Relaxed structures from a DFT study of interstitial H near the interface of Hf0.5Zr0.5O2/SiO2 on Si(001)

They can include metastable forms and reference structures, such as a clean host or a free molecule. Learned potentials proposed many of the starting structures, and made any amorphous part.

A periodic cell (H5Hf17O130Si122Zr16, charge -1), relaxed in r2SCAN:
290
Lattice="10.8885 0 0 0 10.8885 0 1.0861 -0.355 38.0228" pbc="T T T"
O 2.827 2.749 0.183
O 8.295 8.083 0.209
Si 9.438 9.24 0.249
Si 4.045 3.835 0.261
Si 1.576 1.732 0.39
Si 2.022 7.046 0.381
Si 4.114 9.399 0.405
Si 7.491 1.843 0.501
Si 7.191 6.928 0.501
Si 9.195 3.591 0.578
Si 0.239 8.14 1.531
Si 8.458 0.036 1.647
Si 2.829 0.06 1.597
Si 5.681 2.79 1.661
Si 3.049 5.454 1.711
Si 5.627 8.184 1.732
Si 0.093 2.759 1.84
Si 8.32 5.372 1.81
Si 4.273 1.382 2.968
Si 9.788 6.795 2.998
Si 1.529 9.535 2.981
Si 7.035 9.579 3.015
Si 1.563 4.154 3.052
Si 4.339 6.805 3.129
Si 9.759 1.288 3.162
Si 6.924 4.106 3.169
Si 5.63 0.025 4.37
Si 2.929 2.742 4.368
Si 8.345 2.701 4.436
Si 0.221 5.486 4.433
Si 2.907 8.193 4.38
Si 8.404 8.179 4.355
Si 5.648 5.478 4.539
Si 0.245 10.842 4.471
Si 1.6 1.376 5.775
Si 6.978 1.36 5.779
Si 4.251 4.085 5.8
Si 9.734 4.091 5.768
Si 1.568 6.846 5.78
Si 7.061 6.851 5.802
Si 4.285 9.546 5.757
Si 9.735 9.504 5.789
Si 8.362 0 7.115
Si 0.215 2.732 7.131
Si 5.637 2.733 7.137
Si 2.912 5.476 7.136
Si 5.663 8.2 7.139
Si 2.949 0.024 7.151
Si 8.396 5.456 7.158
Si 0.205 8.164 7.16
Si 4.311 1.386 8.524
Si 9.717 1.367 8.478
Si 1.562 4.12 8.496
Si 7.001 4.089 8.497
Si 4.296 6.815 8.495
Si 9.744 6.813 8.54
Si 1.571 9.535 8.498
Si 7.028 9.553 8.511
Si 11.059 -0.014 9.834
Si 2.955 2.791 9.846
Si 5.693 0.035 9.875
Si 8.351 2.716 9.856
Si 5.651 5.452 9.866
Si 11.099 5.45 9.893
Si 2.952 8.188 9.86
Si 8.369 8.182 9.887
Si 1.561 1.387 11.087
Si 9.686 4.09 11.209
Si 1.588 6.83 11.227
Si 6.99 6.82 11.235
Si 4.352 9.546 11.206
Si 7.029 1.37 11.295
Si 4.32 4.114 11.283
Si 9.71 9.545 11.276
Si 2.965 0.092 12.419
Si 11.065 2.664 12.453
Si 2.969 5.527 12.618
Si 8.339 5.465 12.593
Si 5.681 8.194 12.64
Si 11.115 8.184 12.593
Si 8.335 -0.026 12.708
Si 5.683 2.741 12.672
Si 1.537 4.052 13.73
Si 1.669 9.617 13.774
Si 4.284 1.322 13.943
Si 9.736 6.823 13.944
Si 9.786 1.335 13.953
Si 7.014 4.129 14.059
Si 4.256 6.937 14.063
Si 7.007 9.493 14.165
Si 2.636 2.53 15.087
Si 10.943 5.194 15.089
Si 0.563 0.199 15.195
Si 8.732 2.976 15.224
Si 3.286 8.793 15.25
Si 5.851 5.787 15.331
Si 5.104 10.415 15.255
Si 8.249 7.86 15.473
O 1.574 1.408 15.627
O 9.852 4.096 15.701
O 7.068 6.779 15.789
H 0.849 5.829 16.164
O 3.076 3.329 16.432
O 8.195 2.204 16.563
O 11.218 10.28 16.607
H 5.381 -0.037 16.655
O 5.09 5.453 16.735
O 2.511 8.691 16.725
O 8.93 8.131 16.952
Si 1.305 9.397 17.582
O 6.495 3.624 17.873
Si 7.862 2.77 18.046
Si 2.6 3.4 17.98
O 10.04 5.95 17.987
O 1.076 4.004 18.073
Si 5.315 4.698 18.139
Si 9.798 7.541 18.204
O 11.241 8.272 18.247
O 9.235 3.517 18.531
O 2.675 1.926 18.615
O 3.835 4.236 18.654
Si 10.518 4.537 18.651
O 1.982 10.291 18.749
O 7.41 1.597 19.036
O 5.943 5.63 19.301
Si 2.08 0.793 19.591
O 9.008 7.787 19.625
O 0.572 1.297 19.945
O 6.633 10.156 20.024
O 10.769 4.808 20.214
Si 7.511 0.622 20.312
O 9.11 0.322 20.446
Si 6.393 5.282 20.822
O 2.946 0.636 20.938
Si 10.37 1.078 21.093
O 7.848 4.641 21.083
Si 9.226 8.071 21.217
Hf 6 8.89 21.376
O 5.305 4.236 21.459
O 6.382 6.765 21.499
O 10.425 9.022 21.524
O 7.08 1.269 21.715
O 3.274 5.821 21.678
Zr 9.756 4.533 21.836
O 10.026 2.473 21.916
O 4.142 8.305 21.901
O 7.895 8.667 22.049
O 9.37 6.676 22.089
O 2.888 3.197 22.21
Si 3.913 4.433 22.225
O 1.558 7.737 22.183
O 10.979 0.326 22.395
Si 3.03 7.242 22.399
O 5.357 10.376 22.629
Hf 3.209 1.111 22.858
Zr 0.691 9.279 23.147
O 11.334 4.835 23.177
Zr 7.619 6.721 23.354
O 2.578 10.031 23.352
Hf 6.559 0.921 23.615
O 4.921 2.039 23.657
O 1.604 1.853 23.761
O 6.483 5.107 23.804
O 3.848 4.691 23.872
O 8.882 4.916 23.945
Hf 10.442 1.592 24.006
O 8.412 2.016 24.048
O 3.352 7.265 24.075
O 5.89 7.695 24.053
Hf 1.891 3.854 24.218
Zr 4.431 9.271 24.191
O 11.49 7.861 24.708
O 10.641 -0.217 24.804
Zr 10.451 6.044 24.792
O 8.753 7.487 24.844
O 6.284 10.177 24.921
Zr 7.52 3.669 25.016
Hf 5.052 6 24.997
O 3.762 0.384 25.167
O 11.018 3.123 25.306
O 1.422 5.506 25.511
O 6.584 1.709 25.634
O 2.731 3.045 25.946
O 5.617 4.104 25.882
Zr 4.602 2.276 26.033
Hf 2.156 7.348 26.048
O 3.724 8.773 26.097
O 6.723 6.292 26.338
O 3.785 6.065 26.552
O 8.651 9.729 26.601
O 9.818 6.017 26.671
Zr 6.824 10.613 26.823
O 1.489 0.803 26.929
O 8.02 3.755 26.923
Hf 8.318 7.58 26.858
O 1.259 9.126 26.941
Hf 10.534 10.465 26.852
Zr 3.034 10.464 26.996
O 9.96 1.498 27.089
Hf 0.945 2.736 27.209
O 4.807 0.697 27.463
O 6.531 8.761 27.644
Zr 6.488 4.874 27.874
O 5 3.311 28.144
O 1.883 6.894 28.102
O 9.932 7.906 28.174
O 7.371 1.075 28.255
O 10.415 3.938 28.26
Hf 8.893 2.518 28.448
O 2.297 3.747 28.386
Zr 3.286 5.512 28.544
O 8.005 6.133 28.576
Hf 9.94 5.853 28.86
O 5.205 6.297 28.902
O 10.601 10.35 28.937
O 2.774 9.687 28.983
Zr 11.684 8.527 29.086
Zr 5.68 1.753 29.302
O 0.917 1.867 29.418
O 7.278 3.457 29.439
Hf 5.781 8.244 29.469
O 5.472 10.418 29.782
O 3.747 1.452 29.928
O 11.109 6.895 30.211
O 9.271 1.908 30.33
Hf 2.374 2.912 30.284
O 3.008 5.031 30.445
O 7.366 8.079 30.476
Hf 3.649 10.336 30.616
Zr 10.861 0.496 30.704
O 9.54 4.7 30.795
O 4.418 8.414 30.956
O 11.725 9.349 30.999
O 5.797 2.561 31.287
Zr 7.905 3.275 31.476
O 1.954 0.848 31.671
O 1.047 3.7 31.659
Si 10.571 4.491 32.021
Si 7.706 8.38 32.032
O 3.456 3.296 32.198
O 7.085 4.983 32.151
Hf 11.157 7.825 32.246
O 2.399 7.182 32.333
O 9.168 7.818 32.296
O 7.479 9.944 32.3
O 9.835 0.142 32.401
O 7.746 1.709 32.62
Si 4.827 2.554 32.605
Zr 2.519 5.141 32.564
O 11.221 5.781 32.735
O 3.178 9.795 32.743
O 4.287 1.032 32.876
O 6.501 7.603 32.897
Si 8.331 0.258 33.027
O 4.735 5.933 33.038
Hf 4.061 7.93 33.041
Si 2.754 0.446 33.059
O 9.778 3.546 33.099
Si 6.377 5.941 33.208
O 5.454 3.229 33.933
O 11.184 8.65 34.037
O 1.963 0.752 34.392
O 2.499 5.231 34.507
O 7.953 0.121 34.587
O 7.16 5.794 34.622
Si 10.104 3.266 34.759
O 3.434 7.644 34.908
O 11.724 3.034 35.036
O 9.428 1.935 35.244
O 9.307 7.28 35.334
O 3.49 2.57 35.394
H 7.462 2.926 35.365
O 9.521 4.659 35.378
Si 2 1.971 35.49
Si 5.128 2.673 35.475
Si 2.49 6.465 35.544
Si 10.751 8.048 35.46
Si 7.73 1.463 35.562
Si 8.482 5.899 35.573
O 5.931 1.3 35.674
O 11.862 6.942 35.853
O 5.447 3.752 36.691
O 10.771 9.161 36.672
O 1.862 1.286 36.965
O 2.933 5.89 36.998
O 8.029 0.964 37.105
O 7.878 5.909 37.086
H 5.855 9.608 37.222
H 10.812 3.693 37.299
O 4.1 7.915 37.974

A periodic cell (H5Hf17O130Si122Zr16, charge -1), relaxed in r2SCAN:
290
Lattice="10.8885 0 0 0 10.8885 0 1.0861 -0.355 38.0228" pbc="T T T"
O 2.872 2.734 0.201
Si 4.048 3.867 0.306
O 8.304 8.087 0.324
Si 9.435 9.241 0.254
Si 1.623 1.718 0.438
Si 2.037 7.061 0.363
Si 7.18 6.933 0.52
Si 4.142 9.394 0.45
Si 7.534 1.792 0.571
Si 9.205 3.57 0.608
Si 0.255 8.145 1.524
Si 2.855 0.049 1.643
Si 8.496 0.012 1.722
Si 5.697 2.781 1.658
Si 3.039 5.473 1.732
Si 8.327 5.369 1.815
Si 5.644 8.181 1.781
Si 0.115 2.749 1.863
Si 4.297 1.383 2.993
Si 9.807 6.789 2.997
Si 1.54 9.52 3.003
Si 1.573 4.155 3.075
Si 7.047 9.571 3.063
Si 9.795 1.284 3.205
Si 6.95 4.09 3.176
Si 4.344 6.802 3.157
Si 5.647 0.026 4.403
Si 2.945 2.742 4.386
Si 0.229 5.487 4.45
Si 2.915 8.186 4.408
Si 8.424 8.161 4.374
Si 8.364 2.694 4.46
Si 5.661 5.459 4.545
Si 0.271 10.828 4.502
Si 1.621 1.37 5.796
Si 6.995 1.357 5.806
Si 4.266 4.079 5.819
Si 9.747 4.089 5.787
Si 1.577 6.839 5.803
Si 7.073 6.834 5.813
Si 4.296 9.542 5.778
Si 9.749 9.492 5.809
Si 8.377 -0.01 7.133
Si 0.228 2.725 7.145
Si 5.675 8.188 7.15
Si 2.963 0.018 7.175
Si 5.649 2.728 7.158
Si 8.405 5.447 7.177
Si 2.924 5.469 7.153
Si 0.215 8.155 7.183
Si 4.325 1.379 8.543
Si 9.73 1.359 8.493
Si 1.573 4.112 8.511
Si 7.011 4.083 8.516
Si 4.308 6.809 8.509
Si 1.581 9.528 8.516
Si 7.039 9.543 8.524
Si 9.753 6.805 8.557
Si 11.069 -0.021 9.85
Si 5.705 0.024 9.888
Si 8.36 2.706 9.87
Si 2.965 2.783 9.86
Si 5.66 5.446 9.882
Si 11.108 5.441 9.905
Si 2.962 8.18 9.874
Si 8.377 8.175 9.901
Si 1.571 1.38 11.099
Si 9.693 4.082 11.219
Si 1.595 6.821 11.238
Si 6.998 6.815 11.248
Si 4.362 9.538 11.218
Si 7.038 1.36 11.308
Si 4.328 4.106 11.295
Si 9.717 9.537 11.289
Si 2.976 0.085 12.429
Si 11.07 2.656 12.461
Si 2.975 5.517 12.628
Si 8.347 5.459 12.601
Si 11.121 8.174 12.603
Si 8.34 -0.036 12.72
Si 5.689 2.73 12.683
Si 5.688 8.185 12.652
Si 1.54 4.043 13.737
Si 1.676 9.609 13.778
Si 4.29 1.313 13.957
Si 9.792 1.327 13.959
Si 9.741 6.815 13.955
Si 7.019 4.123 14.063
Si 4.26 6.926 14.071
Si 7.009 9.485 14.177
Si 2.636 2.52 15.093
Si 10.949 5.186 15.098
Si 0.566 0.188 15.197
Si 8.736 2.972 15.223
Si 5.853 5.776 15.339
Si 3.287 8.778 15.254
Si 5.104 10.403 15.269
Si 8.248 7.851 15.479
O 1.578 1.395 15.638
O 9.857 4.087 15.708
O 7.069 6.768 15.797
H 0.855 5.817 16.175
O 3.069 3.332 16.433
O 8.188 2.201 16.556
O 11.212 10.259 16.602
H 5.381 -0.052 16.67
O 5.092 5.44 16.743
O 2.502 8.662 16.724
O 8.924 8.122 16.959
Si 1.296 9.373 17.575
O 6.492 3.612 17.893
Si 7.86 2.756 18.043
Si 2.594 3.391 17.98
O 10.03 5.934 17.987
O 1.071 3.994 18.085
Si 5.309 4.684 18.148
Si 9.789 7.524 18.208
O 11.233 8.255 18.252
O 9.232 3.498 18.534
O 2.671 1.91 18.597
O 3.829 4.221 18.66
Si 10.509 4.524 18.657
O 1.978 10.272 18.735
O 7.414 1.564 19.01
O 5.926 5.619 19.315
Si 2.071 0.776 19.568
O 8.994 7.765 19.627
O 11.454 1.283 19.926
O 6.638 10.126 20
O 10.751 4.8 20.221
Si 7.514 0.592 20.286
O 9.112 0.296 20.435
Si 6.381 5.254 20.831
O 2.939 0.614 20.913
Si 10.369 1.06 21.08
O 7.834 4.609 21.08
Si 9.207 8.047 21.219
Hf 5.994 8.859 21.35
O 5.297 4.205 21.469
O 6.373 6.732 21.52
O 10.408 8.997 21.524
O 7.081 1.251 21.683
O 3.27 5.793 21.696
Zr 9.735 4.514 21.84
O 10.022 2.454 21.9
O 4.138 8.278 21.906
O 7.877 8.648 22.046
O 9.346 6.654 22.092
O 2.869 3.176 22.199
Si 3.903 4.401 22.234
O 1.547 7.706 22.181
O 10.987 0.311 22.379
Si 3.02 7.218 22.405
O 5.382 10.337 22.606
Hf 3.164 1.08 22.831
Zr 0.675 9.254 23.141
O 11.314 4.834 23.171
O 2.561 10 23.307
Zr 7.602 6.696 23.37
Hf 6.581 0.903 23.581
O 4.91 2.006 23.615
O 1.586 1.847 23.757
O 6.472 5.067 23.834
O 3.845 4.637 23.89
Hf 10.429 1.576 23.994
O 8.411 2.016 24.029
O 8.869 4.916 23.956
O 3.347 7.239 24.076
O 5.881 7.67 24.075
Hf 1.853 3.857 24.215
Zr 4.427 9.245 24.164
O 11.479 7.856 24.708
O 10.607 -0.23 24.793
Zr 10.438 6.049 24.795
O 8.742 7.506 24.839
O 6.252 10.195 24.914
Hf 5.045 5.973 25.016
O 3.714 0.373 25.077
Zr 7.519 3.661 25.064
O 10.99 3.118 25.297
O 1.405 5.504 25.51
O 6.586 1.717 25.587
Zr 4.547 2.254 25.803
O 2.701 3.043 25.945
O 5.591 4.07 25.948
Hf 2.154 7.352 26.062
O 3.704 8.804 26.075
O 6.726 6.29 26.339
O 3.778 6.083 26.547
O 8.608 9.777 26.601
O 9.785 6.014 26.665
Zr 6.8 -0.22 26.814
Hf 8.298 7.617 26.846
O 1.442 0.818 26.883
O 1.253 9.149 26.912
Hf 10.512 10.468 26.851
O 8.003 3.769 26.964
Zr 3.001 10.507 26.954
O 9.923 1.502 27.109
Hf 0.914 2.752 27.213
O 4.713 0.886 27.385
O 6.467 8.804 27.564
Zr 6.502 4.941 27.939
O 1.912 6.917 28.099
O 9.953 7.945 28.101
O 7.288 1.161 28.243
O 10.387 3.947 28.27
O 4.912 3.641 28.441
O 2.24 3.787 28.375
Hf 8.879 2.526 28.484
Zr 3.353 5.497 28.549
O 8.011 6.209 28.605
Hf 9.94 5.879 28.838
O 5.222 6.4 28.897
O 2.721 9.777 28.927
O 10.598 10.362 28.93
Zr 11.696 8.536 29.064
Zr 5.622 1.906 29.284
O 0.91 1.884 29.411
Hf 5.754 8.355 29.417
O 7.3 3.502 29.48
O 5.404 10.491 29.681
O 3.735 1.53 29.945
O 11.071 6.93 30.18
Hf 2.35 2.979 30.274
O 7.418 8.342 30.318
O 9.252 1.888 30.36
O 2.931 5.1 30.432
Hf 3.602 10.386 30.563
Zr 10.883 0.506 30.681
O 9.535 4.691 30.815
O 4.335 8.474 30.86
O 11.755 9.376 30.984
O 5.842 2.555 31.325
Zr 7.917 3.289 31.536
O 1.973 0.894 31.683
O 1.047 3.712 31.691
Si 7.679 8.467 31.912
Si 10.573 4.514 32.037
O 3.484 3.375 32.151
O 7.085 4.983 32.211
O 9.113 7.855 32.197
Hf 11.106 7.866 32.245
O 2.361 7.245 32.309
O 7.456 10.007 32.33
O 9.879 0.129 32.392
Si 4.832 2.635 32.608
Zr 2.515 5.21 32.553
O 6.391 7.664 32.598
O 7.794 1.732 32.747
O 11.217 5.828 32.699
O 3.243 9.864 32.707
Si 8.393 0.261 33.02
O 4.303 1.134 32.963
O 4.688 5.979 32.955
Hf 4.043 7.972 32.978
Si 2.793 0.493 33.058
O 9.803 3.577 33.145
Si 6.343 6.052 33.152
O 5.442 3.368 33.925
O 11.053 8.607 34.049
O 2.019 0.715 34.419
O 2.458 5.241 34.505
O 8.213 0.023 34.626
O 7.047 6.247 34.561
Si 10.129 3.422 34.818
O 3.421 7.66 34.847
O 11.671 2.865 35.108
O 9.064 2.338 35.331
O 3.584 2.489 35.432
O 9.885 4.883 35.397
O 9.209 7.209 35.419
Si 2.057 1.914 35.528
Si 5.194 2.847 35.466
H 7.706 4.337 35.472
Si 2.467 6.505 35.523
Si 10.62 7.974 35.482
Si 7.911 1.245 35.644
O 6.324 1.673 35.606
Si 8.334 5.707 35.572
O 11.867 7.006 35.873
O 5.418 3.844 36.736
O 10.682 9.146 36.672
O 1.932 1.236 37.002
O 2.954 5.928 36.97
O 7.801 5.954 37.146
O 8.186 0.771 37.16
H 10.801 3.634 37.31
H 5.893 9.624 37.28
O 4.13 7.927 37.986

A periodic cell (H5Hf17O130Si122Zr16, charge -1), relaxed in r2SCAN:
290
Lattice="10.8885 0 0 0 10.8885 0 1.0861 -0.355 38.0228" pbc="T T T"
O 8.322 8.088 0.23
O 2.855 2.698 0.33
Si 9.469 9.241 0.295
Si 1.582 1.712 0.416
Si 2.014 6.978 0.401
Si 4.058 3.786 0.497
Si 7.199 6.938 0.479
Si 4.091 9.347 0.451
Si 7.483 1.774 0.586
Si 9.16 3.541 0.626
Si 2.803 0.01 1.633
Si 0.243 8.091 1.565
Si 8.463 -0.012 1.727
Si 5.687 2.698 1.793
Si 8.283 5.347 1.81
Si 3.003 5.421 1.82
Si 5.626 8.145 1.757
Si 0.073 2.714 1.867
Si 4.249 1.299 3.043
Si 9.765 6.75 3.018
Si 1.52 9.486 3.025
Si 1.519 4.109 3.117
Si 7.02 9.53 3.065
Si 9.759 1.259 3.219
Si 6.937 4.07 3.223
Si 4.329 6.783 3.176
Si 5.614 -0.039 4.432
Si 2.906 2.693 4.412
Si 8.391 8.128 4.391
Si 2.904 8.164 4.431
Si 8.352 2.673 4.493
Si 0.181 5.444 4.48
Si 0.24 10.798 4.513
Si 5.633 5.437 4.574
Si 1.587 1.33 5.823
Si 6.966 1.322 5.812
Si 4.234 4.043 5.83
Si 9.722 4.054 5.833
Si 1.552 6.805 5.808
Si 7.047 6.804 5.841
Si 4.273 9.499 5.822
Si 9.721 9.461 5.82
Si 8.35 -0.04 7.144
Si 2.937 -0.014 7.2
Si 0.207 2.69 7.176
Si 5.622 2.694 7.167
Si 2.896 5.435 7.165
Si 8.376 5.417 7.206
Si 5.652 8.149 7.184
Si 11.081 8.123 7.19
Si 9.703 1.324 8.511
Si 6.981 4.047 8.533
Si 1.554 4.081 8.531
Si 4.28 6.768 8.529
Si 1.555 9.493 8.532
Si 7.018 9.514 8.542
Si 4.301 1.35 8.56
Si 9.733 6.776 8.572
Si 11.045 -0.054 9.865
Si 5.683 -0.003 9.903
Si 8.335 2.674 9.884
Si 2.947 2.755 9.877
Si 5.634 5.41 9.9
Si 11.087 5.412 9.92
Si 2.939 8.146 9.888
Si 8.359 8.147 9.915
Si 1.551 1.349 11.109
Si 9.671 4.052 11.229
Si 4.341 9.507 11.227
Si 7.016 1.331 11.323
Si 4.308 4.074 11.315
Si 1.574 6.791 11.253
Si 6.978 6.785 11.256
Si 9.696 9.507 11.306
Si 2.957 0.056 12.438
Si 11.05 2.627 12.468
Si 8.328 5.43 12.609
Si 2.956 5.488 12.641
Si 11.103 8.147 12.616
Si 8.321 -0.064 12.733
Si 5.671 2.701 12.698
Si 5.669 8.157 12.66
Si 1.52 4.014 13.743
Si 1.659 9.582 13.788
Si 4.272 1.282 13.967
Si 9.776 1.299 13.968
Si 9.723 6.787 13.962
Si 7.003 4.096 14.071
Si 4.244 6.897 14.078
Si 6.99 9.457 14.185
Si 2.62 2.494 15.097
Si 10.933 5.161 15.104
Si 0.552 0.163 15.205
Si 8.723 2.947 15.227
Si 5.839 5.75 15.344
Si 3.273 8.749 15.259
Si 5.087 10.374 15.279
Si 8.232 7.825 15.483
O 1.561 1.372 15.648
O 9.843 4.061 15.715
O 7.054 6.742 15.805
H 0.843 5.795 16.176
O 3.062 3.314 16.429
O 8.174 2.175 16.559
O 11.198 10.231 16.608
H 5.364 -0.082 16.68
O 5.076 5.413 16.744
O 2.489 8.629 16.727
O 8.912 8.102 16.959
Si 1.286 9.344 17.578
O 6.484 3.591 17.898
Si 7.85 2.733 18.045
Si 2.586 3.371 17.976
O 10.013 5.91 17.982
O 1.062 3.971 18.077
Si 5.299 4.663 18.15
Si 9.777 7.501 18.206
O 11.224 8.225 18.254
O 9.226 3.472 18.535
O 2.665 1.885 18.583
O 3.82 4.198 18.663
Si 10.501 4.502 18.651
O 1.971 10.245 18.732
O 7.404 1.538 19.007
O 5.921 5.605 19.308
Si 2.067 0.754 19.556
O 8.986 7.749 19.625
O 11.452 1.264 19.916
O 6.636 10.101 20.002
O 10.754 4.786 20.211
Si 7.512 0.567 20.282
O 9.111 0.278 20.429
Si 6.389 5.242 20.821
O 2.94 0.595 20.897
Si 10.369 1.045 21.071
O 7.842 4.592 21.063
Si 9.211 8.036 21.214
Hf 5.993 8.838 21.356
O 5.307 4.191 21.457
O 6.386 6.719 21.507
O 10.416 8.981 21.515
O 7.081 1.231 21.678
O 3.275 5.779 21.687
Zr 9.74 4.5 21.831
O 10.029 2.441 21.89
O 4.133 8.262 21.881
O 7.885 8.637 22.047
O 9.352 6.641 22.082
O 2.879 3.159 22.181
Si 3.911 4.387 22.218
O 1.544 7.68 22.189
O 10.988 0.295 22.369
Si 3.023 7.203 22.397
O 5.376 10.323 22.607
Hf 3.172 1.059 22.811
Zr 0.681 9.241 23.137
O 11.326 4.825 23.154
O 2.567 9.984 23.295
Zr 7.615 6.692 23.364
Hf 6.591 0.877 23.575
O 4.915 1.984 23.599
O 1.6 1.83 23.739
O 6.481 5.062 23.811
O 3.855 4.621 23.873
O 8.881 4.906 23.944
Hf 10.442 1.56 23.986
O 8.425 1.989 24.012
O 5.886 7.666 24.047
O 3.359 7.23 24.069
Hf 1.862 3.843 24.193
Zr 4.424 9.238 24.171
O 11.497 7.854 24.718
Zr 10.457 6.042 24.78
O 8.766 7.499 24.82
O 10.644 10.642 24.782
O 6.267 10.17 24.913
Zr 7.524 3.645 25.027
Hf 5.052 5.963 24.994
O 3.725 0.345 25.077
O 11.008 3.109 25.275
O 1.424 5.493 25.491
O 6.594 1.705 25.562
Zr 4.553 2.235 25.762
O 2.713 3.032 25.926
O 5.605 4.06 25.917
Hf 2.169 7.335 26.068
O 3.726 8.788 26.089
O 6.736 6.304 26.311
O 3.799 6.069 26.541
O 8.644 9.767 26.567
O 9.814 6.019 26.653
Zr 6.832 -0.249 26.804
Hf 8.329 7.61 26.832
Hf 10.545 10.458 26.84
O 1.481 0.804 26.892
O 8.023 3.78 26.916
O 1.287 9.139 26.932
Zr 3.031 10.483 26.994
O 9.949 1.493 27.067
Hf 0.935 2.742 27.191
O 4.744 0.873 27.356
O 6.554 8.791 27.618
Zr 6.516 4.954 27.9
O 1.918 6.892 28.099
O 9.973 7.94 28.104
O 7.317 1.156 28.195
O 10.403 3.952 28.237
Hf 8.9 2.531 28.43
O 4.912 3.669 28.396
O 2.246 3.781 28.36
Zr 3.377 5.479 28.544
O 8.029 6.216 28.579
Hf 9.961 5.879 28.831
O 5.235 6.416 28.902
O 10.607 10.355 28.913
O 2.773 9.746 28.983
Zr 11.715 8.533 29.069
Zr 5.62 1.902 29.183
O 0.883 1.883 29.381
O 7.317 3.518 29.398
Hf 5.819 8.333 29.468
O 5.455 10.475 29.659
O 3.721 1.507 29.854
Hf 2.338 2.947 30.244
O 11.086 6.929 30.192
O 9.244 1.899 30.314
O 2.952 5.079 30.427
O 7.414 8.219 30.482
Hf 3.691 10.408 30.606
Zr 10.859 0.505 30.668
O 9.55 4.696 30.787
O 4.471 8.516 30.981
O 11.71 9.367 30.979
O 5.847 2.492 31.168
Zr 7.891 3.289 31.449
O 1.92 0.869 31.637
O 1.049 3.706 31.676
Si 10.584 4.527 32.013
O 3.473 3.284 32.098
O 7.073 5.016 32.073
Si 7.72 8.432 32.059
O 2.415 7.202 32.307
O 9.181 7.868 32.329
Hf 11.172 7.871 32.254
O 9.869 0.161 32.403
O 7.474 9.982 32.418
Si 4.843 2.504 32.464
Zr 2.559 5.155 32.542
O 4.293 0.961 32.648
O 7.799 1.752 32.656
O 11.239 5.828 32.693
O 3.1 9.799 32.768
O 6.497 7.628 32.869
Si 8.383 0.305 33.036
Si 2.744 0.472 33.011
O 4.737 5.963 32.98
Hf 4.054 7.963 33.031
O 9.802 3.626 33.144
Si 6.389 5.959 33.164
O 5.534 3.158 33.701
O 11.24 8.748 34.035
O 2.106 0.934 34.373
O 2.421 5.263 34.486
O 7.308 5.851 34.513
O 8.163 0.192 34.647
Si 10.112 3.498 34.798
O 3.461 7.631 34.909
O 11.654 3.008 35.119
H 5.112 4.788 35.139
O 9.306 7.509 35.341
O 9.014 2.507 35.38
O 3.602 2.776 35.446
Si 5.223 3.34 35.425
O 9.732 4.966 35.356
Si 2.133 2.124 35.507
Si 8.556 6.085 35.531
Si 2.482 6.481 35.546
Si 10.799 8.177 35.472
O 6.344 2.033 35.624
Si 7.824 1.428 35.658
O 11.878 7.038 35.86
O 10.824 9.243 36.731
O 1.962 1.36 36.944
O 5.557 3.842 37.045
O 2.887 5.866 36.999
O 7.909 6.006 37.022
O 8.119 0.85 37.147
H 10.748 3.604 37.324
H 5.824 9.566 37.264
O 4.104 7.844 38.008
